Relaxed structures from a DFT study of the fcc Rh(111) / 28.4 O atoms per nm² / fcc Rh(111) junction

They can include metastable forms and reference structures, such as a clean host or a free molecule. Learned potentials proposed many of the starting structures, and made any amorphous part.

The stack (O16Rh96), relaxed in r2SCAN under constraints:
112
Lattice="8.0627 0 0 -4.0313 6.9825 0 0 0 37" pbc="T T F"
Rh 0 1.552 6.5
Rh 2.688 1.552 6.5
Rh 5.375 1.552 6.5
Rh -1.344 3.879 6.5
Rh 1.344 3.879 6.5
Rh 4.031 3.879 6.5
Rh -2.688 6.207 6.5
Rh 0 6.207 6.5
Rh 2.688 6.207 6.5
Rh 1.344 0.776 8.694
Rh 4.031 0.776 8.694
Rh 6.719 0.776 8.694
Rh 0 3.103 8.694
Rh 2.688 3.103 8.694
Rh 5.375 3.103 8.694
Rh -1.344 5.431 8.694
Rh 1.344 5.431 8.694
Rh 4.031 5.431 8.694
Rh 2.691 0.001 10.876
Rh 5.381 0.001 10.869
Rh -1.34 2.329 10.868
Rh 1.344 2.329 10.876
Rh 4.033 2.325 10.867
Rh -2.689 4.658 10.867
Rh -0.003 4.659 10.871
Rh 2.685 4.651 10.87
Rh -4.031 6.981 10.876
Rh 2.694 1.532 13.087
Rh 5.342 1.549 13.053
Rh 0.013 1.572 13.087
Rh -1.321 3.856 13.056
Rh 1.394 3.863 13.072
Rh 4.043 3.91 13.052
Rh -2.708 6.211 13.09
Rh -0.042 6.172 13.074
Rh 2.676 6.265 13.071
Rh 5.371 3.108 15.129
Rh 6.697 0.901 15.244
Rh 2.796 3.052 15.248
Rh 1.336 5.436 15.156
Rh 3.918 5.5 15.236
Rh 4.02 0.649 15.256
Rh 1.342 0.782 15.287
Rh 0.12 3.164 15.26
Rh -1.436 5.36 15.252
O 3.147 5.754 17.185
O 6.489 1.721 17.266
O 3.522 2.801 17.285
O 0.685 3.639 17.254
O -2.011 4.862 17.257
O 0.133 6.899 17.263
O 1.319 0.798 17.351
Rh 1.319 5.419 18.154
Rh 7.646 0.425 18.298
Rh 4.769 1.479 18.336
Rh -0.985 3.436 18.317
Rh 4.231 4.461 18.251
Rh 1.873 2.437 18.377
Rh -1.529 6.483 18.357
O 5.888 0.02 19.237
O 2.515 4.144 19.236
O -0.364 5.127 19.273
O -3.298 6.095 19.311
O 3.11 1.172 19.429
O 0.021 2.042 19.433
O 5.364 3.207 19.35
Rh 1.764 6.514 21.236
Rh 2.902 4.095 21.263
Rh -0.459 5.301 21.34
Rh 4.319 6.159 21.323
Rh 4.168 1.51 21.434
Rh 5.457 3.725 21.386
Rh 7.022 1.683 21.468
Rh 1.517 1.83 21.461
O 0.959 3.83 21.603
O -1.899 6.833 21.614
Rh 0.252 6.784 23.541
Rh 5.557 2.132 23.57
Rh 2.901 2.189 23.627
Rh -1.205 4.474 23.635
Rh 1.509 4.453 23.563
Rh 4.225 4.506 23.577
Rh -2.403 6.818 23.613
Rh 2.927 6.835 23.568
Rh 0.19 2.158 23.697
Rh 2.859 5.268 25.746
Rh 0.218 0.588 25.806
Rh 2.906 0.614 25.809
Rh 5.585 0.621 25.789
Rh -1.133 2.936 25.821
Rh 1.55 2.931 25.816
Rh 4.239 2.953 25.794
Rh -2.497 5.274 25.816
Rh 0.2 5.273 25.787
Rh 1.551 1.402 27.971
Rh 4.238 1.402 27.971
Rh 6.926 1.402 27.971
Rh 0.207 3.729 27.971
Rh 2.894 3.729 27.971
Rh 5.582 3.729 27.971
Rh -1.137 6.057 27.971
Rh 1.551 6.057 27.971
Rh 4.238 6.057 27.971
Rh 0.207 2.178 30.166
Rh 2.894 2.178 30.166
Rh 5.582 2.178 30.166
Rh -1.137 4.505 30.166
Rh 1.551 4.505 30.166
Rh 4.238 4.505 30.166
Rh -2.481 6.833 30.166
Rh 0.207 6.833 30.166
Rh 2.894 6.833 30.166

The stack (O16Rh94), relaxed in r2SCAN under constraints:
110
Lattice="8.0627 0 0 -4.0313 6.9825 0 0 0 37" pbc="T T F"
Rh 0 1.552 6.5
Rh 2.688 1.552 6.5
Rh 5.375 1.552 6.5
Rh -1.344 3.879 6.5
Rh 1.344 3.879 6.5
Rh 4.031 3.879 6.5
Rh -2.688 6.207 6.5
Rh 0 6.207 6.5
Rh 2.688 6.207 6.5
Rh 1.344 0.776 8.694
Rh 4.031 0.776 8.694
Rh 6.719 0.776 8.694
Rh 0 3.103 8.694
Rh 2.688 3.103 8.694
Rh 5.375 3.103 8.694
Rh -1.344 5.431 8.694
Rh 1.344 5.431 8.694
Rh 4.031 5.431 8.694
Rh 5.384 0 10.879
Rh -1.344 2.329 10.855
Rh 1.339 2.331 10.867
Rh 4.032 2.325 10.873
Rh 2.686 4.646 10.86
Rh 5.37 4.646 10.875
Rh -0.007 4.66 10.867
Rh -4.027 6.977 10.87
Rh -1.344 6.981 10.865
Rh 0.01 1.546 13.031
Rh 2.72 1.546 13.067
Rh 5.367 1.57 13.055
Rh -1.342 3.894 13.079
Rh 1.377 3.854 13.055
Rh 4.066 3.912 13.107
Rh -2.692 6.226 13.076
Rh -0.021 6.188 13.081
Rh 2.652 6.24 13.1
Rh 4.066 0.704 15.231
Rh 1.391 0.814 15.22
Rh 6.73 0.847 15.199
Rh 0.051 3.09 15.153
Rh 2.767 3.113 15.237
Rh 1.312 5.336 15.209
Rh 5.38 3.116 15.278
Rh -1.429 5.44 15.286
Rh 3.955 5.523 15.255
O 6.695 2.086 16.898
O 3.539 3.195 17.132
O 4.32 0.371 17.241
O 1.487 1.131 17.231
O 1.039 4.442 17.166
O -1.832 5.309 17.243
O 3.376 6.137 17.257
Rh 0.333 2.589 18.045
Rh 6.1 0.642 18.178
Rh -0.174 5.627 18.247
Rh 3.169 1.635 18.286
Rh 2.702 4.564 18.31
Rh -3.045 6.498 18.32
O -0.255 1.006 19.186
O -0.547 3.931 19.185
O 4.907 1.883 19.286
O 1.902 2.958 19.262
O 1.578 5.98 19.291
O -1.328 6.88 19.309
O 4.403 4.927 19.496
Rh 5.791 3.421 20.26
Rh 0.49 3.652 20.937
Rh 7.287 1.26 21.187
Rh 4.659 1.458 21.288
Rh 4.18 5.728 21.327
Rh 1.582 5.981 21.304
Rh -1.263 6.584 21.309
O 2.712 1.583 21.431
O -1.166 4.571 21.492
Rh 2.878 2.065 23.349
Rh 0.262 2.112 23.407
Rh 1.602 4.379 23.359
Rh 2.913 6.757 23.413
Rh 5.706 2.126 23.474
Rh -1.142 4.422 23.495
Rh 4.257 4.354 23.463
Rh -2.524 6.719 23.493
Rh 0.24 6.733 23.455
Rh 1.577 1.309 25.637
Rh 4.264 1.307 25.629
Rh 6.958 1.295 25.635
Rh 0.232 3.632 25.626
Rh 2.903 3.61 25.606
Rh 5.598 3.631 25.645
Rh 1.574 5.948 25.643
Rh 4.252 5.938 25.663
Rh -1.111 5.968 25.659
Rh 0.233 0.525 27.801
Rh 2.92 0.525 27.801
Rh 5.608 0.525 27.801
Rh -1.111 2.852 27.801
Rh 1.577 2.852 27.801
Rh 4.264 2.852 27.801
Rh -2.455 5.18 27.801
Rh 0.233 5.18 27.801
Rh 2.92 5.18 27.801
Rh 0.233 2.077 29.995
Rh 2.92 2.077 29.995
Rh 5.608 2.077 29.995
Rh -1.111 4.404 29.995
Rh 1.577 4.404 29.995
Rh 4.264 4.404 29.995
Rh -2.455 6.732 29.995
Rh 0.233 6.732 29.995
Rh 2.92 6.732 29.995

The stack (O16Rh96), relaxed in r2SCAN under constraints:
112
Lattice="8.0627 0 0 -4.0313 6.9825 0 0 0 37" pbc="T T F"
Rh 0 1.552 6.5
Rh 2.688 1.552 6.5
Rh 5.375 1.552 6.5
Rh -1.344 3.879 6.5
Rh 1.344 3.879 6.5
Rh 4.031 3.879 6.5
Rh -2.688 6.207 6.5
Rh 0 6.207 6.5
Rh 2.688 6.207 6.5
Rh 1.344 0.776 8.694
Rh 4.031 0.776 8.694
Rh 6.719 0.776 8.694
Rh 0 3.103 8.694
Rh 2.688 3.103 8.694
Rh 5.375 3.103 8.694
Rh -1.344 5.431 8.694
Rh 1.344 5.431 8.694
Rh 4.031 5.431 8.694
Rh 0.001 4.67 10.85
Rh 0.001 0.003 10.876
Rh 2.681 0.019 10.884
Rh 5.372 0.007 10.88
Rh -1.336 2.337 10.865
Rh 1.342 2.331 10.865
Rh 4.036 2.333 10.863
Rh -2.681 4.661 10.858
Rh 2.691 4.656 10.873
Rh 2.702 1.636 13.039
Rh 5.351 1.54 13.087
Rh -0.017 1.585 13.079
Rh -1.393 3.858 13.058
Rh 1.34 3.882 13.062
Rh 4.012 3.915 13.074
Rh -2.675 6.247 13.086
Rh 0.018 6.168 13.058
Rh 2.705 6.219 13.065
O 2.777 1.929 15.07
Rh -1.36 5.374 15.138
Rh 5.327 3.081 15.227
Rh -0.074 3.151 15.245
Rh 1.448 5.387 15.199
Rh 4.142 0.54 15.333
Rh 1.195 0.751 15.295
Rh 6.695 0.774 15.278
Rh 4.083 5.409 15.264
Rh 2.517 3.401 16.339
O 1.335 1.785 17.217
O 4.447 2.905 17.175
O 6.61 0.881 17.333
O -0.862 3.912 17.259
O 1.924 5.072 17.268
O -3.278 5.879 17.297
O -0.266 6.961 17.327
Rh 2.019 0.279 18.332
Rh -0.294 2.238 18.315
Rh 5.413 4.252 18.322
Rh 0.255 5.233 18.34
Rh 4.868 1.289 18.359
Rh 3.129 6.225 18.382
O 6.013 2.644 19.343
O 0.327 0.617 19.392
O 0.649 3.588 19.404
O -1.465 5.569 19.359
O 1.402 6.514 19.434
O 3.208 1.459 19.465
O 3.803 4.696 19.491
Rh 2.406 3.309 20.301
Rh 1.326 0.863 21.43
Rh 5.723 3.086 21.351
Rh -1.296 5.504 21.421
Rh 4.095 5.468 21.445
Rh 1.42 5.589 21.43
Rh 3.972 0.863 21.496
Rh 0.159 3.256 21.474
Rh 6.838 0.785 21.555
O 3.779 2.915 21.606
Rh 4.076 3.813 23.541
Rh 5.438 1.539 23.646
Rh 0.056 1.623 23.633
Rh -1.256 3.929 23.612
Rh 1.426 3.945 23.614
Rh -2.641 6.226 23.603
Rh 0.046 6.231 23.621
Rh 2.763 6.219 23.642
Rh 2.681 1.543 23.659
Rh 0.058 0.018 25.821
Rh 2.744 0.016 25.829
Rh 5.43 0.023 25.83
Rh 4.091 2.349 25.818
Rh -1.283 2.357 25.814
Rh 1.403 2.352 25.818
Rh -2.65 4.671 25.782
Rh 0.056 4.682 25.833
Rh 2.752 4.677 25.807
Rh 1.405 0.805 27.991
Rh 4.093 0.805 27.991
Rh 6.781 0.805 27.991
Rh 0.062 3.132 27.991
Rh 2.749 3.132 27.991
Rh 5.437 3.132 27.991
Rh -1.282 5.46 27.991
Rh 1.405 5.46 27.991
Rh 4.093 5.46 27.991
Rh 0.062 1.581 30.185
Rh 2.749 1.581 30.185
Rh 5.437 1.581 30.185
Rh -1.282 3.908 30.185
Rh 1.405 3.908 30.185
Rh 4.093 3.908 30.185
Rh -2.626 6.235 30.185
Rh 0.062 6.235 30.185
Rh 2.749 6.235 30.185

The stack (O16Rh94), relaxed in r2SCAN under constraints:
110
Lattice="8.0627 0 0 -4.0313 6.9825 0 0 0 37" pbc="T T F"
Rh 0 1.552 6.5
Rh 2.688 1.552 6.5
Rh 5.375 1.552 6.5
Rh -1.344 3.879 6.5
Rh 1.344 3.879 6.5
Rh 4.031 3.879 6.5
Rh -2.688 6.207 6.5
Rh 0 6.207 6.5
Rh 2.688 6.207 6.5
Rh 1.344 0.776 8.694
Rh 4.031 0.776 8.694
Rh 6.719 0.776 8.694
Rh 0 3.103 8.694
Rh 2.688 3.103 8.694
Rh 5.375 3.103 8.694
Rh -1.344 5.431 8.694
Rh 1.344 5.431 8.694
Rh 4.031 5.431 8.694
Rh 2.69 0 10.874
Rh 5.38 0.001 10.87
Rh -1.34 2.33 10.866
Rh 1.343 2.329 10.876
Rh 4.032 2.325 10.868
Rh -2.69 4.658 10.867
Rh -0.004 4.659 10.87
Rh 2.685 4.651 10.869
Rh 4.032 6.98 10.876
Rh 2.694 1.537 13.087
Rh 5.342 1.548 13.054
Rh 0.016 1.571 13.086
Rh -1.322 3.855 13.056
Rh 1.394 3.864 13.07
Rh 4.042 3.91 13.052
Rh -2.708 6.21 13.091
Rh -0.042 6.171 13.073
Rh 2.676 6.263 13.072
Rh 5.374 3.104 15.128
Rh 4.023 0.649 15.247
Rh 6.705 0.896 15.24
Rh 1.342 5.432 15.16
Rh 3.924 5.503 15.244
Rh 1.348 0.779 15.284
Rh 2.8 3.061 15.254
Rh 0.12 3.164 15.257
Rh -1.437 5.355 15.253
O 6.527 1.688 17.245
O 0.671 3.651 17.241
O 3.17 5.731 17.21
O 0.106 6.897 17.219
O 1.349 0.783 17.345
O 3.506 2.85 17.263
O -2.028 4.818 17.286
Rh 1.312 5.455 18.131
Rh 7.654 0.402 18.307
Rh 4.779 1.466 18.279
Rh 1.867 2.451 18.35
Rh -0.975 3.412 18.321
Rh 4.221 4.442 18.303
Rh -1.529 6.46 18.351
O 5.874 0.075 19.161
O 2.43 4.213 19.25
O -0.351 5.104 19.294
O 3.1 1.187 19.361
O 0.124 2.02 19.356
O 5.379 3.109 19.351
O -3.242 6.046 19.367
Rh 0.24 1.346 21.3
Rh 3.484 1.521 21.342
Rh 5.695 3.249 21.343
Rh 2.156 4.653 21.266
Rh -0.521 5.191 21.349
Rh -3.241 5.666 21.41
O 1.836 2.624 21.521
O 2.898 6.656 21.473
Rh 2.195 6.982 23.316
Rh 0.82 0.093 23.546
Rh 4.799 2.304 23.503
Rh -0.622 2.369 23.492
Rh 2.098 2.391 23.514
Rh -1.903 4.695 23.482
Rh 0.784 4.683 23.507
Rh 3.491 4.654 23.531
Rh -0.523 6.956 23.452
Rh 4.855 0.771 25.646
Rh 2.152 0.807 25.685
Rh 7.506 0.798 25.693
Rh 0.785 3.127 25.697
Rh 3.483 3.107 25.695
Rh 6.168 3.127 25.7
Rh 4.82 5.447 25.71
Rh -0.555 5.465 25.705
Rh 2.14 5.451 25.69
Rh 0.788 1.574 27.857
Rh 3.475 1.574 27.857
Rh 6.163 1.574 27.857
Rh -0.556 3.901 27.857
Rh 2.131 3.901 27.857
Rh 4.819 3.901 27.857
Rh -1.9 6.229 27.857
Rh 0.788 6.229 27.857
Rh 3.475 6.229 27.857
Rh 0.788 0.022 30.052
Rh 3.475 0.022 30.052
Rh 6.163 0.022 30.052
Rh -0.556 2.35 30.052
Rh 2.131 2.35 30.052
Rh 4.819 2.35 30.052
Rh -1.9 4.677 30.052
Rh 0.788 4.677 30.052
Rh 3.475 4.677 30.052

One of the parted halves (O2Rh45), relaxed in r2SCAN with the first 18 atoms held:
47
Lattice="8.0627 0 0 -4.0313 6.9825 0 0 0 37" pbc="T T F"
Rh 0 1.552 6.5
Rh 2.688 1.552 6.5
Rh 5.375 1.552 6.5
Rh -1.344 3.879 6.5
Rh 1.344 3.879 6.5
Rh 4.031 3.879 6.5
Rh -2.688 6.207 6.5
Rh 0 6.207 6.5
Rh 2.688 6.207 6.5
Rh 1.344 0.776 8.694
Rh 4.031 0.776 8.694
Rh 6.719 0.776 8.694
Rh 0 3.103 8.694
Rh 2.688 3.103 8.694
Rh 5.375 3.103 8.694
Rh -1.344 5.431 8.694
Rh 1.344 5.431 8.694
Rh 4.031 5.431 8.694
Rh 2.687 4.657 10.833
Rh 1.342 2.333 10.881
Rh 4.032 2.334 10.881
Rh 6.718 2.327 10.872
Rh 0.005 4.65 10.873
Rh 5.369 4.651 10.873
Rh -1.344 6.973 10.874
Rh 1.348 6.976 10.883
Rh 4.025 6.976 10.883
Rh 2.686 1.554 13.024
Rh -1.345 3.878 13.03
Rh 0.005 1.552 13.059
Rh 5.368 1.551 13.058
Rh 1.342 3.866 13.089
Rh 4.032 3.867 13.089
Rh -2.692 6.214 13.066
Rh 0.003 6.214 13.066
Rh 2.687 6.215 13.071
Rh -1.346 5.446 15.189
Rh 1.331 5.434 15.212
Rh 4.041 5.434 15.212
Rh 1.332 0.739 15.285
Rh 4.04 0.738 15.284
Rh 6.717 0.756 15.304
Rh -0.002 3.14 15.288
Rh 2.686 3.147 15.285
Rh 5.375 3.14 15.288
O 2.686 1.56 16.461
O -1.344 2.345 16.5

One of the parted halves (O14Rh50), relaxed in r2SCAN with the first 18 atoms held:
64
Lattice="8.0627 0 0 -4.0313 6.9825 0 0 0 37" pbc="T T F"
Rh 0.522 1.967 27.95
Rh 3.209 1.967 27.95
Rh 5.897 1.967 27.95
Rh -0.822 4.295 27.95
Rh 1.866 4.295 27.95
Rh 4.553 4.295 27.95
Rh -2.166 6.622 27.95
Rh 0.522 6.622 27.95
Rh 3.209 6.622 27.95
Rh 0.522 0.416 30.144
Rh 3.209 0.416 30.144
Rh 5.897 0.416 30.144
Rh -0.822 2.743 30.144
Rh 1.866 2.743 30.144
Rh 4.553 2.743 30.144
Rh -2.166 5.071 30.144
Rh 0.522 5.071 30.144
Rh 3.209 5.071 30.144
O 6.829 1.002 17.556
O 1.682 2.014 17.604
O 4.542 2.975 17.636
O -0.609 3.977 17.603
O 2.24 4.968 17.611
O -2.96 5.923 17.579
O -0.089 6.97 17.591
Rh 0.5 0.649 18.462
Rh 6.29 2.656 18.531
Rh -1.218 5.622 18.528
Rh 1.65 6.641 18.503
Rh 3.388 1.644 18.553
Rh 1.102 3.657 18.571
Rh 3.958 4.629 18.562
O 2.189 0.272 19.506
O 5.161 1.333 19.534
O -0.017 2.3 19.546
O 3.374 6.333 19.505
O 2.803 3.266 19.628
O -2.38 4.306 19.591
O 0.49 5.371 19.641
Rh 5.688 1.782 21.441
Rh 3.05 2.332 21.423
Rh 4.834 4.336 21.433
Rh 0.352 1.975 21.488
Rh 0.581 6.29 21.477
Rh 3.265 6.562 21.479
Rh -2.061 6.818 21.451
Rh 3.26 0.477 23.543
Rh 3.226 5.032 23.543
Rh 0.539 0.423 23.587
Rh 5.907 0.354 23.581
Rh -0.879 2.759 23.56
Rh 1.813 2.778 23.582
Rh 4.552 2.784 23.593
Rh 0.515 5.022 23.593
Rh -2.118 5.122 23.555
Rh 1.866 1.192 25.779
Rh 4.551 1.193 25.775
Rh 7.245 1.19 25.787
Rh 0.519 3.521 25.787
Rh 3.206 3.522 25.78
Rh 5.902 3.518 25.779
Rh -0.814 5.843 25.777
Rh 1.864 5.845 25.791
Rh 4.556 5.836 25.779

One of the parted halves (O3Rh45), relaxed in r2SCAN with the first 18 atoms held:
48
Lattice="8.0627 0 0 -4.0313 6.9825 0 0 0 37" pbc="T T F"
Rh 0 1.552 6.5
Rh 2.688 1.552 6.5
Rh 5.375 1.552 6.5
Rh -1.344 3.879 6.5
Rh 1.344 3.879 6.5
Rh 4.031 3.879 6.5
Rh -2.688 6.207 6.5
Rh 0 6.207 6.5
Rh 2.688 6.207 6.5
Rh 1.344 0.776 8.694
Rh 4.031 0.776 8.694
Rh 6.719 0.776 8.694
Rh 0 3.103 8.694
Rh 2.688 3.103 8.694
Rh 5.375 3.103 8.694
Rh -1.344 5.431 8.694
Rh 1.344 5.431 8.694
Rh 4.031 5.431 8.694
Rh 5.381 0 10.837
Rh 2.691 4.657 10.837
Rh 1.342 2.334 10.879
Rh 4.039 2.33 10.888
Rh 6.715 2.325 10.876
Rh 5.373 4.65 10.876
Rh 0.011 4.659 10.873
Rh -1.337 6.974 10.878
Rh 4.022 6.975 10.888
Rh 2.692 1.553 13.018
Rh -1.338 3.882 13.023
Rh 0.004 1.544 13.054
Rh 5.371 1.556 13.088
Rh 1.345 3.869 13.081
Rh 4.034 3.87 13.087
Rh -2.691 6.212 13.052
Rh -0.006 6.21 13.081
Rh 2.69 6.206 13.069
Rh 1.346 5.432 15.191
Rh 4.034 0.743 15.285
Rh 6.731 0.732 15.288
Rh 1.35 0.777 15.261
Rh 0.024 3.117 15.276
Rh 2.661 3.121 15.283
Rh -1.32 5.443 15.276
Rh 3.999 5.464 15.288
Rh 5.379 3.106 15.368
O 2.695 1.556 16.482
O -1.248 2.269 16.505
O -2.692 4.768 16.505

One of the parted halves (O13Rh50), relaxed in r2SCAN with the first 18 atoms held:
63
Lattice="8.0627 0 0 -4.0313 6.9825 0 0 0 37" pbc="T T F"
Rh 0.522 1.967 27.95
Rh 3.209 1.967 27.95
Rh 5.897 1.967 27.95
Rh -0.822 4.295 27.95
Rh 1.866 4.295 27.95
Rh 4.553 4.295 27.95
Rh -2.166 6.622 27.95
Rh 0.522 6.622 27.95
Rh 3.209 6.622 27.95
Rh 0.522 0.416 30.144
Rh 3.209 0.416 30.144
Rh 5.897 0.416 30.144
Rh -0.822 2.743 30.144
Rh 1.866 2.743 30.144
Rh 4.553 2.743 30.144
Rh -2.166 5.071 30.144
Rh 0.522 5.071 30.144
Rh 3.209 5.071 30.144
O 6.986 1.65 17.547
O 4.649 3.627 17.646
O 2.391 5.591 17.628
O -2.805 6.592 17.638
O 4.06 0.691 17.661
O 1.838 2.678 17.656
O -0.445 4.671 17.655
Rh 5.817 0.328 18.498
Rh 0.639 1.299 18.505
Rh -1.627 3.31 18.518
Rh 1.336 4.293 18.626
Rh 4.046 5.215 18.595
Rh -1.074 6.312 18.581
Rh 3.487 2.425 18.66
O 5.307 1.983 19.537
O 0.09 2.964 19.527
O 3.5 6.969 19.497
O 2.324 0.975 19.573
O -2.204 4.935 19.565
O 0.668 6.011 19.607
Rh 3.066 3.295 21.261
Rh 4.996 4.896 21.313
Rh 1.959 0.958 21.521
Rh 5.728 2.113 21.485
Rh 0.378 3.116 21.46
Rh 0.563 6.597 21.501
Rh 3.302 6.906 21.469
Rh 3.207 5.036 23.429
Rh 0.509 4.996 23.517
Rh 3.255 0.345 23.612
Rh 0.52 0.382 23.635
Rh 5.896 0.4 23.576
Rh -0.88 2.715 23.607
Rh 1.859 2.706 23.577
Rh 4.496 2.74 23.608
Rh -2.147 5.051 23.589
Rh 1.867 1.195 25.796
Rh 4.55 1.197 25.794
Rh 7.247 1.189 25.793
Rh 0.527 3.519 25.787
Rh 3.197 3.532 25.772
Rh 5.894 3.519 25.788
Rh -0.812 5.839 25.781
Rh 1.864 5.845 25.771
Rh 4.556 5.834 25.77

One of the parted halves (ORh45), relaxed in r2SCAN with the first 18 atoms held:
46
Lattice="8.0627 0 0 -4.0313 6.9825 0 0 0 37" pbc="T T F"
Rh 0 1.552 6.5
Rh 2.688 1.552 6.5
Rh 5.375 1.552 6.5
Rh -1.344 3.879 6.5
Rh 1.344 3.879 6.5
Rh 4.031 3.879 6.5
Rh -2.688 6.207 6.5
Rh 0 6.207 6.5
Rh 2.688 6.207 6.5
Rh 1.344 0.776 8.694
Rh 4.031 0.776 8.694
Rh 6.719 0.776 8.694
Rh 0 3.103 8.694
Rh 2.688 3.103 8.694
Rh 5.375 3.103 8.694
Rh -1.344 5.431 8.694
Rh 1.344 5.431 8.694
Rh 4.031 5.431 8.694
Rh 0.002 0 10.878
Rh 2.686 -0.001 10.878
Rh -1.339 2.331 10.877
Rh 1.344 2.33 10.873
Rh 4.027 2.331 10.877
Rh -2.687 4.656 10.877
Rh 0.001 4.654 10.873
Rh 2.687 4.654 10.873
Rh 1.344 6.976 10.877
Rh 5.375 1.553 13.027
Rh 1.344 3.881 13.047
Rh -0.008 1.549 13.073
Rh 2.696 1.549 13.073
Rh -1.351 3.875 13.073
Rh 4.04 3.875 13.074
Rh -2.687 6.208 13.059
Rh 0.002 6.218 13.073
Rh 2.687 6.218 13.073
Rh 1.345 0.781 15.225
Rh 0.03 3.124 15.203
Rh 2.659 3.124 15.203
Rh -1.343 5.435 15.225
Rh 1.344 5.402 15.203
Rh 4.032 5.435 15.225
Rh 3.993 0.758 15.297
Rh 6.758 0.758 15.296
Rh 5.376 3.152 15.298
O 5.376 1.556 16.46

One of the parted halves (O15Rh50), relaxed in r2SCAN with the first 18 atoms held:
65
Lattice="8.0627 0 0 -4.0313 6.9825 0 0 0 37" pbc="T T F"
Rh 0.522 1.967 27.95
Rh 3.209 1.967 27.95
Rh 5.897 1.967 27.95
Rh -0.822 4.295 27.95
Rh 1.866 4.295 27.95
Rh 4.553 4.295 27.95
Rh -2.166 6.622 27.95
Rh 0.522 6.622 27.95
Rh 3.209 6.622 27.95
Rh 0.522 0.416 30.144
Rh 3.209 0.416 30.144
Rh 5.897 0.416 30.144
Rh -0.822 2.743 30.144
Rh 1.866 2.743 30.144
Rh 4.553 2.743 30.144
Rh -2.166 5.071 30.144
Rh 0.522 5.071 30.144
Rh 3.209 5.071 30.144
O 3.675 1.223 17.533
O 6.592 2.251 17.506
O 1.387 3.197 17.546
O 4.254 4.194 17.521
O -0.946 5.279 17.527
O 2.001 6.189 17.484
O 0.809 0.238 17.585
Rh 5.44 0.881 18.398
Rh -2.074 3.908 18.449
Rh 0.812 4.899 18.41
Rh 0.221 1.904 18.495
Rh 3.112 2.874 18.49
Rh 3.698 5.851 18.476
Rh -1.501 6.907 18.515
O 4.913 2.51 19.436
O 7.137 0.51 19.468
O -0.365 3.633 19.465
O 2.493 4.518 19.479
O 0.275 6.554 19.453
O 1.912 1.612 19.581
O -2.64 5.571 19.554
Rh 0.997 1.863 21.406
Rh 5.427 2.059 21.359
Rh -0.59 4.05 21.415
Rh -2.213 6.315 21.401
Rh 0.498 6.514 21.441
Rh 3.156 6.95 21.403
Rh 2.175 4.297 21.466
O 3.984 3.332 21.761
Rh 3.173 0.403 23.523
Rh -0.818 2.689 23.543
Rh 0.559 0.402 23.571
Rh 5.827 0.45 23.555
Rh 1.843 2.761 23.627
Rh 4.441 2.834 23.605
Rh -2.122 5.026 23.564
Rh 0.527 5.05 23.576
Rh 3.202 5.186 23.625
Rh 1.877 1.183 25.784
Rh 4.55 1.215 25.768
Rh 7.241 1.19 25.763
Rh 0.509 3.511 25.784
Rh 3.203 3.529 25.805
Rh 5.886 3.511 25.766
Rh -0.822 5.847 25.782
Rh 4.563 5.846 25.784
Rh 1.859 5.864 25.79

One of the parted halves (O12Rh52), relaxed in r2SCAN with the first 18 atoms held:
64
Lattice="8.0627 0 0 -4.0313 6.9825 0 0 0 37" pbc="T T F"
Rh 0 1.552 6.5
Rh 2.688 1.552 6.5
Rh 5.375 1.552 6.5
Rh -1.344 3.879 6.5
Rh 1.344 3.879 6.5
Rh 4.031 3.879 6.5
Rh -2.688 6.207 6.5
Rh 0 6.207 6.5
Rh 2.688 6.207 6.5
Rh 1.344 0.776 8.694
Rh 4.031 0.776 8.694
Rh 6.719 0.776 8.694
Rh 0 3.103 8.694
Rh 2.688 3.103 8.694
Rh 5.375 3.103 8.694
Rh -1.344 5.431 8.694
Rh 1.344 5.431 8.694
Rh 4.031 5.431 8.694
Rh 0.006 0.006 10.86
Rh 1.342 2.328 10.868
Rh 4.034 2.322 10.879
Rh 6.705 2.326 10.867
Rh -0.001 4.658 10.871
Rh 2.691 4.658 10.873
Rh 5.368 4.655 10.854
Rh -1.337 6.975 10.863
Rh 1.355 6.978 10.87
Rh -1.349 3.849 13.044
Rh -2.705 6.202 13.035
Rh 0.012 1.52 13.06
Rh 2.695 1.567 13.062
Rh 5.374 1.575 13.126
Rh 1.332 3.881 13.068
Rh 4.03 3.898 13.066
Rh -0.017 6.209 13.087
Rh 2.663 6.204 13.106
Rh -1.388 5.381 15.138
Rh 1.423 0.76 15.197
Rh 0.001 3.021 15.185
Rh 2.688 3.141 15.193
Rh 4.071 0.816 15.274
Rh 6.699 0.753 15.299
Rh 5.375 3.09 15.305
Rh 1.283 5.457 15.266
Rh 3.983 5.504 15.269
O -2.317 4.502 16.949
O 2.072 0.589 17.098
O -0.063 2.575 17.144
O 0.5 5.516 17.112
O 2.762 3.427 17.165
Rh 6.735 1.109 17.934
Rh 3.963 0.285 17.983
Rh 4.561 3.033 18.032
Rh 2.283 5.216 18.028
Rh -3.122 6.169 17.997
Rh -0.671 4.197 18.12
Rh 1.594 2.19 18.188
O 3.948 4.808 18.949
O -1.312 5.892 18.926
O 1.623 6.862 18.917
O 0.35 0.782 18.979
O 3.406 1.823 19.029
O 6.245 2.781 18.961
O 1.056 3.907 19.076
